Relaxed structures: Fm-3m HoN(100) on Fd-3m Si(111)

8 cells of HoN(100) on 7 of Si(111), with [01-1] along [1-21]; the film is strained by −1.9% and −2.9% in the plane and +1.1% along its normal. The learned potential PET-MAD placed the film on the substrate, for up to three pairs of terminations. DFT then relaxed up to 6 Å on each side of the interface, with the rest of the substrate held and the rest of the film rigid, and the same atoms of each slab alone.

The interface (7 H, 80 Ho, 80 N and 112 Si atoms), relaxed in r2SCAN+rVV10:
279
Lattice="0 6.6516 0 -13.441 -3.3258 0 0 0 64" pbc="T T F"
H -13.43 -3.32 7.664
H -11.509 0.006 7.664
H -7.669 0.006 7.664
H -3.829 0.006 7.664
H -9.589 3.332 7.664
H -5.749 3.332 7.664
H -1.909 3.332 7.664
Si -13.432 -3.322 9.158
Si -11.512 0.004 9.158
Si -7.672 0.004 9.158
Si -3.832 0.004 9.158
Si -9.592 3.33 9.158
Si -5.752 3.33 9.158
Si -1.911 3.33 9.158
Si -11.513 -2.215 9.914
Si -13.433 1.111 9.914
Si -9.593 1.111 9.914
Si -5.753 1.111 9.914
Si -1.913 1.111 9.914
Si -7.673 4.437 9.914
Si -3.833 4.437 9.914
Si -11.512 -2.214 12.263
Si -13.432 1.112 12.263
Si -9.591 1.112 12.263
Si -5.751 1.112 12.263
Si -1.911 1.112 12.263
Si -7.671 4.438 12.263
Si -3.831 4.438 12.263
Si -13.431 -1.106 13.043
Si -9.591 -1.106 13.043
Si -5.751 -1.106 13.043
Si -11.511 2.22 13.043
Si -7.671 2.22 13.043
Si -3.831 2.22 13.043
Si -1.911 5.546 13.043
Si -9.601 -1.109 15.389
Si -5.76 -1.109 15.389
Si -11.521 2.217 15.389
Si -7.681 2.217 15.389
Si -3.84 2.217 15.389
Si 0 2.217 15.389
Si -1.92 5.543 15.389
Si -11.521 0 16.173
Si -7.681 0 16.173
Si -3.84 0 16.173
Si 0 0 16.173
Si -9.601 3.326 16.173
Si -5.76 3.326 16.173
Si -1.92 3.326 16.173
Si -11.521 0 18.525
Si -7.681 0 18.525
Si -3.84 0 18.525
Si 0 0 18.525
Si -9.601 3.326 18.525
Si -5.76 3.326 18.525
Si -1.92 3.326 18.525
Si -11.521 -2.217 19.309
Si -9.601 1.109 19.309
Si -5.76 1.109 19.309
Si -1.92 1.109 19.309
Si -7.681 4.434 19.309
Si -3.84 4.434 19.309
Si 0 4.434 19.309
Si -11.521 -2.217 21.661
Si -9.601 1.109 21.661
Si -5.76 1.109 21.661
Si -1.92 1.109 21.661
Si -7.681 4.434 21.661
Si -3.84 4.434 21.661
Si 0 4.434 21.661
Si -9.601 -1.109 22.445
Si -5.76 -1.109 22.445
Si -11.521 2.217 22.445
Si -7.681 2.217 22.445
Si -3.84 2.217 22.445
Si 0 2.217 22.445
Si -1.92 5.543 22.445
Si -9.601 -1.109 24.796
Si -5.76 -1.109 24.796
Si -11.521 2.217 24.796
Si -7.681 2.217 24.796
Si -3.84 2.217 24.796
Si 0 2.217 24.796
Si -1.92 5.543 24.796
Si -11.521 0 25.58
Si -7.681 0 25.58
Si -3.84 0 25.58
Si 0 0 25.58
Si -9.601 3.326 25.58
Si -5.76 3.326 25.58
Si -1.92 3.326 25.58
Si -7.678 -0.011 27.941
Si -3.849 -0.011 27.941
Si -5.763 3.321 27.878
Si -9.653 3.352 27.929
Si -1.874 3.352 27.929
Si -11.507 -0.003 27.968
Si -0.02 -0.003 27.968
Si -7.689 4.389 28.648
Si -3.838 4.389 28.648
Si -9.576 1.148 28.698
Si -5.764 1.136 28.681
Si -1.952 1.148 28.698
Si -11.581 -2.211 28.812
Si -13.387 1.115 28.811
Si -9.5 1.172 31.042
Si -5.767 1.168 31.027
Si -2.033 1.172 31.043
Si -7.678 4.459 30.961
Si -3.855 4.46 30.962
Si -11.601 -2.119 31.208
Si -13.373 1.206 31.208
Si -9.567 -1.059 31.706
Si -5.766 -1.068 31.672
Si -1.965 5.593 31.707
Si -7.594 2.297 32.031
Si -3.94 2.296 32.031
Si -11.286 2.306 32.062
Si -0.248 2.306 32.062
N -10.902 2.33 33.829
N -7.491 2.327 33.83
N -4.045 2.327 33.83
N -0.634 2.33 33.828
Ho -9.167 0.581 34.134
Ho -5.768 0.583 34.119
Ho -2.368 0.581 34.135
Ho -9.15 4.111 34.162
Ho -5.769 4.107 34.154
Ho -2.387 4.111 34.162
Ho -12.482 -2.648 34.333
Ho -12.496 0.677 34.332
N -7.488 -0.984 34.419
N -4.048 -0.986 34.419
N -10.894 -0.967 34.465
N -0.642 5.686 34.465
N -12.49 0.686 36.65
N -9.134 0.727 36.601
N -5.768 0.714 36.571
N -2.403 0.727 36.6
N -9.136 3.967 36.584
N -5.769 3.98 36.564
N -2.401 3.968 36.585
N -12.488 -2.64 36.651
Ho -10.792 -0.98 36.688
Ho -7.446 -0.977 36.653
Ho -4.091 -0.976 36.653
Ho -7.45 2.34 36.678
Ho -4.087 2.341 36.678
Ho -0.744 5.671 36.688
Ho -10.796 2.342 36.761
Ho -0.741 2.342 36.761
Ho -12.489 -2.643 39.105
N -10.809 -0.98 39.105
N -7.448 -0.98 39.105
N -4.088 -0.98 39.105
Ho -12.489 0.683 39.105
Ho -9.129 0.683 39.105
Ho -5.768 0.683 39.105
Ho -2.408 0.683 39.105
N -10.809 2.346 39.105
N -7.448 2.346 39.105
N -4.088 2.346 39.105
N -0.728 2.346 39.105
Ho -9.129 4.009 39.105
Ho -5.768 4.009 39.105
Ho -2.408 4.009 39.105
N -0.728 5.672 39.105
N -12.489 -2.643 41.554
Ho -10.809 -0.98 41.554
Ho -7.448 -0.98 41.554
Ho -4.088 -0.98 41.554
N -12.489 0.683 41.554
N -9.129 0.683 41.554
N -5.768 0.683 41.554
N -2.408 0.683 41.554
Ho -10.809 2.346 41.554
Ho -7.448 2.346 41.554
Ho -4.088 2.346 41.554
Ho -0.728 2.346 41.554
N -9.129 4.009 41.554
N -5.768 4.009 41.554
N -2.408 4.009 41.554
Ho -0.728 5.672 41.554
Ho -12.489 -2.643 44.005
N -10.809 -0.98 44.005
N -7.448 -0.98 44.005
N -4.088 -0.98 44.005
Ho -12.489 0.683 44.005
Ho -9.129 0.683 44.005
Ho -5.768 0.683 44.005
Ho -2.408 0.683 44.005
N -10.809 2.346 44.005
N -7.448 2.346 44.005
N -4.088 2.346 44.005
N -0.728 2.346 44.005
Ho -9.129 4.009 44.005
Ho -5.768 4.009 44.005
Ho -2.408 4.009 44.005
N -0.728 5.672 44.005
N -12.489 -2.643 46.455
Ho -10.809 -0.98 46.455
Ho -7.448 -0.98 46.455
Ho -4.088 -0.98 46.455
N -12.489 0.683 46.455
N -9.129 0.683 46.455
N -5.768 0.683 46.455
N -2.408 0.683 46.455
Ho -10.809 2.346 46.455
Ho -7.448 2.346 46.455
Ho -4.088 2.346 46.455
Ho -0.728 2.346 46.455
N -9.129 4.009 46.455
N -5.768 4.009 46.455
N -2.408 4.009 46.455
Ho -0.728 5.672 46.455
Ho -12.489 -2.643 48.904
N -10.809 -0.98 48.904
N -7.448 -0.98 48.904
N -4.088 -0.98 48.904
Ho -12.489 0.683 48.904
Ho -9.129 0.683 48.904
Ho -5.768 0.683 48.904
Ho -2.408 0.683 48.904
N -10.809 2.346 48.904
N -7.448 2.346 48.904
N -4.088 2.346 48.904
N -0.728 2.346 48.904
Ho -9.129 4.009 48.904
Ho -5.768 4.009 48.904
Ho -2.408 4.009 48.904
N -0.728 5.672 48.904
N -12.489 -2.643 51.355
Ho -10.809 -0.98 51.355
Ho -7.448 -0.98 51.355
Ho -4.088 -0.98 51.355
N -12.489 0.683 51.355
N -9.129 0.683 51.355
N -5.768 0.683 51.355
N -2.408 0.683 51.355
Ho -10.809 2.346 51.355
Ho -7.448 2.346 51.355
Ho -4.088 2.346 51.355
Ho -0.728 2.346 51.355
N -9.129 4.009 51.355
N -5.768 4.009 51.355
N -2.408 4.009 51.355
Ho -0.728 5.672 51.355
Ho -12.488 -2.644 53.848
Ho -12.488 0.682 53.848
Ho -9.128 0.682 53.848
Ho -5.767 0.682 53.848
Ho -2.407 0.682 53.848
Ho -9.128 4.007 53.848
Ho -5.767 4.008 53.848
Ho -2.407 4.008 53.848
N -10.811 -0.979 53.862
N -7.451 -0.979 53.862
N -4.09 -0.979 53.862
N -10.811 2.347 53.862
N -7.451 2.347 53.862
N -4.09 2.347 53.862
N -0.73 2.347 53.862
N -0.73 5.672 53.862
N -12.491 -2.645 56.224
N -12.491 0.681 56.224
N -9.131 0.681 56.224
N -5.771 0.681 56.224
N -2.411 0.681 56.224
N -9.131 4.007 56.224
N -5.771 4.007 56.224
N -2.411 4.007 56.224
Ho -10.809 -0.982 56.283
Ho -7.449 -0.982 56.283
Ho -4.088 -0.982 56.283
Ho -10.809 2.344 56.283
Ho -7.449 2.344 56.283
Ho -4.088 2.344 56.283
Ho -0.728 2.344 56.283
Ho -0.728 5.67 56.283

The strained slab of Fm-3m HoN(100) alone (80 Ho and 80 N atoms), relaxed in r2SCAN+rVV10:
160
Lattice="0 6.6516 0 -13.441 -3.3258 0 0 0 35.84" pbc="T T F"
Ho -12.49 -2.631 6.957
N -10.811 -0.968 7.013
N -7.45 -0.968 7.013
N -4.09 -0.969 7.013
Ho -12.49 0.695 6.957
Ho -9.13 0.695 6.957
Ho -5.77 0.695 6.957
Ho -2.409 0.695 6.957
N -10.811 2.357 7.013
N -7.45 2.357 7.013
N -4.09 2.357 7.013
N -0.73 2.357 7.013
Ho -9.13 4.02 6.957
Ho -5.77 4.02 6.957
Ho -2.409 4.02 6.957
N -0.73 5.683 7.013
N -12.491 -2.631 9.327
Ho -10.81 -0.969 9.348
Ho -7.45 -0.969 9.348
Ho -4.09 -0.969 9.348
N -12.491 0.695 9.327
N -9.13 0.695 9.327
N -5.77 0.695 9.327
N -2.41 0.695 9.327
Ho -10.81 2.357 9.348
Ho -7.45 2.357 9.348
Ho -4.09 2.357 9.348
Ho -0.729 2.357 9.348
N -9.13 4.02 9.327
N -5.77 4.02 9.327
N -2.41 4.02 9.327
Ho -0.729 5.683 9.348
Ho -12.49 -2.631 11.795
N -10.81 -0.968 11.795
N -7.45 -0.968 11.795
N -4.09 -0.968 11.795
Ho -12.49 0.695 11.795
Ho -9.13 0.695 11.795
Ho -5.77 0.695 11.795
Ho -2.409 0.695 11.795
N -10.81 2.357 11.795
N -7.45 2.357 11.795
N -4.09 2.357 11.795
N -0.729 2.357 11.795
Ho -9.13 4.02 11.795
Ho -5.77 4.02 11.795
Ho -2.409 4.02 11.795
N -0.729 5.683 11.795
N -12.49 -2.631 14.245
Ho -10.81 -0.968 14.245
Ho -7.45 -0.968 14.245
Ho -4.09 -0.968 14.245
N -12.49 0.695 14.245
N -9.13 0.695 14.245
N -5.77 0.695 14.245
N -2.409 0.695 14.245
Ho -10.81 2.357 14.245
Ho -7.45 2.357 14.245
Ho -4.09 2.357 14.245
Ho -0.729 2.357 14.245
N -9.13 4.02 14.245
N -5.77 4.02 14.245
N -2.409 4.02 14.245
Ho -0.729 5.683 14.245
Ho -12.49 -2.631 16.695
N -10.81 -0.968 16.695
N -7.45 -0.968 16.695
N -4.09 -0.968 16.695
Ho -12.49 0.695 16.695
Ho -9.13 0.695 16.695
Ho -5.77 0.695 16.695
Ho -2.409 0.695 16.695
N -10.81 2.357 16.695
N -7.45 2.357 16.695
N -4.09 2.357 16.695
N -0.729 2.357 16.695
Ho -9.13 4.02 16.695
Ho -5.77 4.02 16.695
Ho -2.409 4.02 16.695
N -0.729 5.683 16.695
N -12.49 -2.631 19.145
Ho -10.81 -0.968 19.145
Ho -7.45 -0.968 19.145
Ho -4.09 -0.968 19.145
N -12.49 0.695 19.145
N -9.13 0.695 19.145
N -5.77 0.695 19.145
N -2.409 0.695 19.145
Ho -10.81 2.357 19.145
Ho -7.45 2.357 19.145
Ho -4.09 2.357 19.145
Ho -0.729 2.357 19.145
N -9.13 4.02 19.145
N -5.77 4.02 19.145
N -2.409 4.02 19.145
Ho -0.729 5.683 19.145
Ho -12.49 -2.631 21.595
N -10.81 -0.968 21.595
N -7.45 -0.968 21.595
N -4.09 -0.968 21.595
Ho -12.49 0.695 21.595
Ho -9.13 0.695 21.595
Ho -5.77 0.695 21.595
Ho -2.409 0.695 21.595
N -10.81 2.357 21.595
N -7.45 2.357 21.595
N -4.09 2.357 21.595
N -0.729 2.357 21.595
Ho -9.13 4.02 21.595
Ho -5.77 4.02 21.595
Ho -2.409 4.02 21.595
N -0.729 5.683 21.595
N -12.49 -2.631 24.045
Ho -10.81 -0.968 24.045
Ho -7.45 -0.968 24.045
Ho -4.09 -0.968 24.045
N -12.49 0.695 24.045
N -9.13 0.695 24.045
N -5.77 0.695 24.045
N -2.409 0.695 24.045
Ho -10.81 2.357 24.045
Ho -7.45 2.357 24.045
Ho -4.09 2.357 24.045
Ho -0.729 2.357 24.045
N -9.13 4.02 24.045
N -5.77 4.02 24.045
N -2.409 4.02 24.045
Ho -0.729 5.683 24.045
Ho -12.489 -2.632 26.538
Ho -12.489 0.693 26.538
Ho -9.129 0.693 26.538
Ho -5.769 0.693 26.538
Ho -2.409 0.693 26.538
Ho -9.129 4.019 26.538
Ho -5.769 4.019 26.538
Ho -2.409 4.019 26.538
N -10.812 -0.968 26.552
N -7.452 -0.968 26.552
N -4.092 -0.968 26.552
N -10.812 2.358 26.552
N -7.452 2.358 26.552
N -4.092 2.358 26.552
N -0.732 2.358 26.552
N -0.732 5.684 26.552
N -12.493 -2.633 28.914
N -12.493 0.693 28.914
N -9.133 0.693 28.914
N -5.772 0.693 28.914
N -2.412 0.693 28.914
N -9.133 4.019 28.914
N -5.772 4.019 28.914
N -2.412 4.019 28.914
Ho -10.81 -0.97 28.973
Ho -7.45 -0.97 28.973
Ho -4.09 -0.97 28.973
Ho -10.81 2.356 28.973
Ho -7.45 2.356 28.973
Ho -4.09 2.356 28.973
Ho -0.73 2.356 28.973
Ho -0.73 5.681 28.973
